Relaxed structures: Si0.78125Ge0.21875/Si0.46875Ge0.53125 on Si(001)

Each layer is strained to the substrate's lattice, and an alloy is one quasirandom cell.

A superlattice of the two layers (Ge37Si59), relaxed in r2SCAN:
96
Lattice="7.682 0 0 0 7.682 0 0 0 33.3787" pbc="T T T"
Si 3.847 0.005 0.7
Si 7.678 0.007 0.726
Ge 3.857 3.835 0.707
Si 7.668 3.832 0.739
Si 1.924 0.027 2.048
Si 1.904 3.813 2.08
Si 5.78 3.842 2.122
Si 5.761 7.68 2.08
Si 1.918 1.908 3.441
Ge 1.918 5.773 3.44
Si 5.766 1.91 3.452
Si 5.767 5.772 3.461
Si 0.005 1.913 4.81
Si 3.838 1.892 4.79
Si 3.86 5.791 4.822
Si 7.666 5.77 4.837
Si -0.001 0.006 6.185
Si 3.843 0.012 6.194
Si 0.023 3.836 6.164
Ge 3.819 3.831 6.172
Si 1.912 0.02 7.542
Si 5.771 0.025 7.546
Si 1.892 3.821 7.567
Ge 5.793 3.818 7.574
Si 1.888 1.912 8.923
Si 5.794 1.889 8.947
Ge 1.913 5.769 8.948
Ge 5.769 5.798 8.973
Si 0.002 1.91 10.326
Ge 3.839 1.888 10.298
Si 0.006 5.77 10.375
Si 3.835 5.789 10.35
Si 0.001 0.01 11.712
Si 7.681 3.829 11.699
Ge 3.842 3.853 11.723
Si 3.839 7.669 11.73
Si 1.913 0.023 13.065
Si 5.768 0.001 13.081
Si 1.89 3.816 13.084
Si 5.792 3.838 13.091
Si 1.912 1.912 14.448
Si 5.77 1.922 14.442
Si 5.775 5.759 14.443
Ge 1.906 5.768 14.456
Si 3.843 1.922 15.783
Si 7.679 1.916 15.809
Si 3.872 5.76 15.806
Si 7.65 5.766 15.84
Ge 3.875 0.006 17.196
Ge 7.645 0.008 17.23
Ge 0.014 3.834 17.222
Ge 3.826 3.836 17.195
Si 1.93 3.842 18.62
Ge 1.929 7.679 18.633
Si 5.749 0.029 18.656
Ge 5.75 3.813 18.661
Ge 1.948 1.953 20.045
Si 5.734 1.892 20.055
Ge 1.948 5.727 20.055
Ge 5.734 5.793 20.058
Si 3.863 1.92 21.451
Ge 7.657 1.919 21.456
Ge 0 5.762 21.495
Si 3.841 5.761 21.486
Si 3.817 0.011 22.817
Si 3.872 3.829 22.816
Si 0.026 0.013 22.873
Si 7.651 3.827 22.871
Si 1.937 0.031 24.217
Ge 5.747 0.026 24.221
Ge 1.935 3.811 24.216
Si 5.745 3.814 24.22
Si 1.95 1.894 25.624
Si 5.732 1.948 25.623
Ge 5.73 5.73 25.623
Ge 1.951 5.793 25.624
Ge 0 1.923 26.995
Si 3.841 1.922 26.998
Si 3.844 5.762 27.046
Ge 7.678 5.761 27.048
Ge 3.876 0.013 28.42
Ge 3.812 3.83 28.422
Ge 7.644 0.015 28.477
Ge 0.028 3.828 28.483
Ge 1.934 0.006 29.861
Si 5.744 0.031 29.889
Si 1.939 3.833 29.875
Ge 5.742 3.811 29.886
Ge 1.954 1.942 31.297
Si 5.73 1.896 31.288
Ge 1.952 5.739 31.287
Ge 5.731 5.791 31.285
Si 3.872 1.897 32.694
Ge 7.649 1.922 32.696
Si 3.843 5.784 32.715
Ge 7.681 5.759 32.723
